Relaxed surfaces of Cr3Ti2HfIn2Tl4Se16 (C2)

Miller indices refer to the conventional cell with roughly a = 16.1 Å, b = 7.5 Å, c = 13.0 Å, beta = 105.6°. A slab's termination, or an adsorbate's site, needn't be the most stable one. Unless it was free, the lattice is the bulk crystal's, which may come from another functional.

A (100) slab with H added as an adsorbate (6 Cr, 1 H, 2 Hf, 4 In, 32 Se, 4 Ti and 8 Tl atoms), relaxed in r2SCAN with the first 36 atoms held:
57
Lattice="12.9883 0 0 -0.0021 15.0424 0 0 0 22.6688" pbc="T T F"
Tl 3.081 7.465 6.533
Tl 3.08 14.986 6.533
Tl 9.833 7.501 6.56
Tl 9.832 15.022 6.56
Se 4.315 1.98 8.529
Se 7.419 7.438 8.515
Se 4.314 9.502 8.529
Se 7.418 14.959 8.515
Se 10.875 1.966 8.65
Se 1.119 3.68 8.639
Se 7.639 3.786 8.628
Se 10.886 5.436 8.597
Se 4.364 5.508 8.609
Se 0.846 7.46 8.592
Se 10.874 9.488 8.65
Se 1.118 11.201 8.639
Se 7.638 11.307 8.628
Se 4.363 13.029 8.609
Se 10.885 12.957 8.597
Se 0.845 14.982 8.592
Hf 6.49 1.843 10.086
Cr -0.001 1.873 10.085
Cr 3.236 3.73 10.058
Cr 9.751 3.731 10.113
Ti 0.002 5.387 10.086
Ti 6.498 5.49 10.087
In 3.185 7.492 10.056
In 9.802 7.491 10.114
Cr -0.002 9.394 10.085
Hf 6.489 9.364 10.086
Cr 3.235 11.251 10.058
Cr 9.75 11.252 10.113
Ti 0.001 12.908 10.086
Ti 6.497 13.011 10.087
In 3.184 15.013 10.056
In 9.801 15.012 10.114
Se 2.118 1.966 11.52
Se 11.868 3.69 11.528
Se 5.353 3.794 11.544
Se 2.109 9.466 11.544
Se 11.875 11.194 11.52
Se 5.341 11.305 11.54
Se 8.67 1.984 11.638
Se 2.109 5.448 11.567
Se 8.648 5.521 11.566
Se 8.678 9.497 11.628
Se 2.105 12.959 11.569
Se 8.623 13.026 11.567
Se 12.142 14.987 11.574
Se 5.587 7.439 11.672
Se 5.567 14.96 11.657
Se 12.012 7.205 11.919
H 12.978 8.354 12.012
Tl 3.224 7.441 13.616
Tl 3.151 15.024 13.601
Tl 9.909 15.004 13.627
Tl 9.333 7.497 13.769

A (100) slab with H added as an adsorbate (6 Cr, 1 H, 2 Hf, 4 In, 32 Se, 4 Ti and 8 Tl atoms), relaxed in r2SCAN with the first 36 atoms held:
57
Lattice="12.9883 0 0 -0.0021 15.0424 0 0 0 22.6688" pbc="T T F"
Tl 3.081 7.465 6.533
Tl 3.08 14.986 6.533
Tl 9.833 7.501 6.56
Tl 9.832 15.022 6.56
Se 4.315 1.98 8.529
Se 7.419 7.438 8.515
Se 4.314 9.502 8.529
Se 7.418 14.959 8.515
Se 10.875 1.966 8.65
Se 1.119 3.68 8.639
Se 7.639 3.786 8.628
Se 10.886 5.436 8.597
Se 4.364 5.508 8.609
Se 0.846 7.46 8.592
Se 10.874 9.488 8.65
Se 1.118 11.201 8.639
Se 7.638 11.307 8.628
Se 4.363 13.029 8.609
Se 10.885 12.957 8.597
Se 0.845 14.982 8.592
Hf 6.49 1.843 10.086
Cr -0.001 1.873 10.085
Cr 3.236 3.73 10.058
Cr 9.751 3.731 10.113
Ti 0.002 5.387 10.086
Ti 6.498 5.49 10.087
In 3.185 7.492 10.056
In 9.802 7.491 10.114
Cr -0.002 9.394 10.085
Hf 6.489 9.364 10.086
Cr 3.235 11.251 10.058
Cr 9.75 11.252 10.113
Ti 0.001 12.908 10.086
Ti 6.497 13.011 10.087
In 3.184 15.013 10.056
In 9.801 15.012 10.114
Se 2.118 1.958 11.522
Se 11.871 3.699 11.532
Se 5.349 3.791 11.548
Se 11.86 11.208 11.523
Se 5.329 11.303 11.548
Se 8.67 1.976 11.636
Se 2.117 5.426 11.555
Se 8.622 5.52 11.569
Se 5.54 7.445 11.649
Se 12.152 7.478 11.58
Se 8.658 9.497 11.638
Se 2.107 12.939 11.571
Se 8.608 13.024 11.565
Se 12.142 14.983 11.577
Se 5.559 14.955 11.652
Se 1.974 9.224 11.863
H 3.107 10.219 11.875
Tl 9.909 7.488 13.632
Tl 3.147 15.025 13.601
Tl 9.913 14.996 13.627
Tl 3.422 6.968 13.747

A (100) slab with H added as an adsorbate (6 Cr, 1 H, 2 Hf, 4 In, 32 Se, 4 Ti and 8 Tl atoms, net moment 0.1 μB), relaxed in r2SCAN with the first 36 atoms held:
57
Lattice="12.9883 0 0 -0.0021 15.0424 0 0 0 22.6688" pbc="T T F"
Tl 3.081 7.465 6.533
Tl 3.08 14.986 6.533
Tl 9.833 7.501 6.56
Tl 9.832 15.022 6.56
Se 4.315 1.98 8.529
Se 7.419 7.438 8.515
Se 4.314 9.502 8.529
Se 7.418 14.959 8.515
Se 10.875 1.966 8.65
Se 1.119 3.68 8.639
Se 7.639 3.786 8.628
Se 10.886 5.436 8.597
Se 4.364 5.508 8.609
Se 0.846 7.46 8.592
Se 10.874 9.488 8.65
Se 1.118 11.201 8.639
Se 7.638 11.307 8.628
Se 4.363 13.029 8.609
Se 10.885 12.957 8.597
Se 0.845 14.982 8.592
Hf 6.49 1.843 10.086
Cr -0.001 1.873 10.085
Cr 3.236 3.73 10.058
Cr 9.751 3.731 10.113
Ti 0.002 5.387 10.086
Ti 6.498 5.49 10.087
In 3.185 7.492 10.056
In 9.802 7.491 10.114
Cr -0.002 9.394 10.085
Hf 6.489 9.364 10.086
Cr 3.235 11.251 10.058
Cr 9.75 11.252 10.113
Ti 0.001 12.908 10.086
Ti 6.497 13.011 10.087
In 3.184 15.013 10.056
In 9.801 15.012 10.114
Se 2.116 1.955 11.519
Se 11.871 3.691 11.532
Se 5.349 3.789 11.541
Se 2.107 9.487 11.519
Se 11.823 11.136 11.488
Se 5.342 11.312 11.537
Se 8.665 1.986 11.639
Se 2.108 5.437 11.571
Se 8.623 5.506 11.565
Se 12.142 7.475 11.578
Se 8.663 9.505 11.641
Se 2.062 12.934 11.581
Se 8.626 13.027 11.566
Se 12.127 14.964 11.585
Se 5.569 7.442 11.66
Se 5.561 14.956 11.659
H 11.872 11.126 12.954
Tl 9.874 0.027 13.627
Tl 9.87 7.404 13.616
Tl 3.164 7.474 13.6
Tl 3.15 15.025 13.599

A (100) slab with OH added as an adsorbate (6 Cr, 1 H, 2 Hf, 4 In, 1 O, 32 Se, 4 Ti and 8 Tl atoms, net moment 0.8 μB), relaxed in r2SCAN with the first 36 atoms held:
58
Lattice="12.9883 0 0 -0.0021 15.0424 0 0 0 22.6688" pbc="T T F"
Tl 3.081 7.465 6.533
Tl 3.08 14.986 6.533
Tl 9.833 7.501 6.56
Tl 9.832 15.022 6.56
Se 4.315 1.98 8.529
Se 7.419 7.438 8.515
Se 4.314 9.502 8.529
Se 7.418 14.959 8.515
Se 10.875 1.966 8.65
Se 1.119 3.68 8.639
Se 7.639 3.786 8.628
Se 10.886 5.436 8.597
Se 4.364 5.508 8.609
Se 0.846 7.46 8.592
Se 10.874 9.488 8.65
Se 1.118 11.201 8.639
Se 7.638 11.307 8.628
Se 4.363 13.029 8.609
Se 10.885 12.957 8.597
Se 0.845 14.982 8.592
Hf 6.49 1.843 10.086
Cr -0.001 1.873 10.085
Cr 3.236 3.73 10.058
Cr 9.751 3.731 10.113
Ti 0.002 5.387 10.086
Ti 6.498 5.49 10.087
In 3.185 7.492 10.056
In 9.802 7.491 10.114
Cr -0.002 9.394 10.085
Hf 6.489 9.364 10.086
Cr 3.235 11.251 10.058
Cr 9.75 11.252 10.113
Ti 0.001 12.908 10.086
Ti 6.497 13.011 10.087
In 3.184 15.013 10.056
In 9.801 15.012 10.114
O 5.809 11.312 10.965
Se 2.118 1.965 11.523
Se 11.867 3.705 11.529
Se 5.359 3.787 11.545
Se 11.858 11.224 11.524
Se 8.661 1.969 11.636
Se 2.114 5.421 11.551
Se 8.606 5.539 11.573
Se 12.107 7.463 11.58
Se 2.118 12.975 11.567
Se 8.598 13.022 11.571
Se 12.149 14.981 11.573
Se 5.484 7.493 11.654
Se 8.622 9.51 11.656
Se 5.553 14.878 11.651
H 5.773 11.342 11.93
Se 1.567 8.932 12.086
Se 3.421 10.329 12.422
Tl 3.128 0.073 13.611
Tl 9.86 7.491 13.644
Tl 9.938 15.012 13.617
Tl 3.372 6.937 13.793

A (100) slab with OH added as an adsorbate (6 Cr, 1 H, 2 Hf, 4 In, 1 O, 32 Se, 4 Ti and 8 Tl atoms, net moment 0.1 μB), relaxed in r2SCAN with the first 36 atoms held:
58
Lattice="12.9883 0 0 -0.0021 15.0424 0 0 0 22.6688" pbc="T T F"
Tl 3.081 7.465 6.533
Tl 3.08 14.986 6.533
Tl 9.833 7.501 6.56
Tl 9.832 15.022 6.56
Se 4.315 1.98 8.529
Se 7.419 7.438 8.515
Se 4.314 9.502 8.529
Se 7.418 14.959 8.515
Se 10.875 1.966 8.65
Se 1.119 3.68 8.639
Se 7.639 3.786 8.628
Se 10.886 5.436 8.597
Se 4.364 5.508 8.609
Se 0.846 7.46 8.592
Se 10.874 9.488 8.65
Se 1.118 11.201 8.639
Se 7.638 11.307 8.628
Se 4.363 13.029 8.609
Se 10.885 12.957 8.597
Se 0.845 14.982 8.592
Hf 6.49 1.843 10.086
Cr -0.001 1.873 10.085
Cr 3.236 3.73 10.058
Cr 9.751 3.731 10.113
Ti 0.002 5.387 10.086
Ti 6.498 5.49 10.087
In 3.185 7.492 10.056
In 9.802 7.491 10.114
Cr -0.002 9.394 10.085
Hf 6.489 9.364 10.086
Cr 3.235 11.251 10.058
Cr 9.75 11.252 10.113
Ti 0.001 12.908 10.086
Ti 6.497 13.011 10.087
In 3.184 15.013 10.056
In 9.801 15.012 10.114
Se 2.103 1.966 11.503
Se 11.87 3.675 11.537
Se 5.349 3.788 11.548
Se 2.109 9.488 11.523
Se 11.872 11.194 11.536
Se 5.343 11.291 11.548
Se 8.621 13.034 11.542
Se 12.161 14.975 11.532
Se 8.684 1.967 11.611
Se 2.101 5.432 11.577
Se 8.623 5.505 11.568
Se 12.143 7.457 11.578
Se 8.67 9.503 11.641
Se 2.093 12.958 11.561
Se 5.546 14.942 11.608
Se 5.566 7.431 11.656
Tl 3.156 7.504 13.624
Tl 9.902 7.477 13.65
Tl 2.254 0.077 14.069
Tl 10.828 0.281 14.211
O 0.071 0.338 14.953
H 0.119 0.444 15.909

A (100) slab (6 Cr, 2 Hf, 4 In, 32 Se, 4 Ti and 8 Tl atoms), relaxed in r2SCAN with the first 36 atoms held:
56
Lattice="12.9883 0 0 -0.0021 15.0424 0 0 0 22.6688" pbc="T T F"
Tl 3.081 7.465 6.533
Tl 3.08 14.986 6.533
Tl 9.833 7.501 6.56
Tl 9.832 15.022 6.56
Se 4.315 1.98 8.529
Se 7.419 7.438 8.515
Se 4.314 9.502 8.529
Se 7.418 14.959 8.515
Se 10.875 1.966 8.65
Se 1.119 3.68 8.639
Se 7.639 3.786 8.628
Se 10.886 5.436 8.597
Se 4.364 5.508 8.609
Se 0.846 7.46 8.592
Se 10.874 9.488 8.65
Se 1.118 11.201 8.639
Se 7.638 11.307 8.628
Se 4.363 13.029 8.609
Se 10.885 12.957 8.597
Se 0.845 14.982 8.592
Hf 6.49 1.843 10.086
Cr -0.001 1.873 10.085
Cr 3.236 3.73 10.058
Cr 9.751 3.731 10.113
Ti 0.002 5.387 10.086
Ti 6.498 5.49 10.087
In 3.185 7.492 10.056
In 9.802 7.491 10.114
Cr -0.002 9.394 10.085
Hf 6.489 9.364 10.086
Cr 3.235 11.251 10.058
Cr 9.75 11.252 10.113
Ti 0.001 12.908 10.086
Ti 6.497 13.011 10.087
In 3.184 15.013 10.056
In 9.801 15.012 10.114
Se 2.114 1.966 11.522
Se 11.87 3.682 11.533
Se 5.347 3.786 11.544
Se 2.113 9.486 11.522
Se 11.869 11.203 11.533
Se 5.346 11.307 11.544
Se 8.671 1.98 11.638
Se 2.104 5.434 11.575
Se 8.624 5.508 11.565
Se 12.141 7.46 11.579
Se 8.67 9.501 11.638
Se 2.104 12.956 11.575
Se 8.623 13.029 11.565
Se 12.141 14.982 11.579
Se 5.568 7.437 11.658
Se 5.568 14.958 11.658
Tl 3.152 7.501 13.612
Tl 9.906 7.476 13.638
Tl 3.154 15.023 13.611
Tl 9.911 14.998 13.639
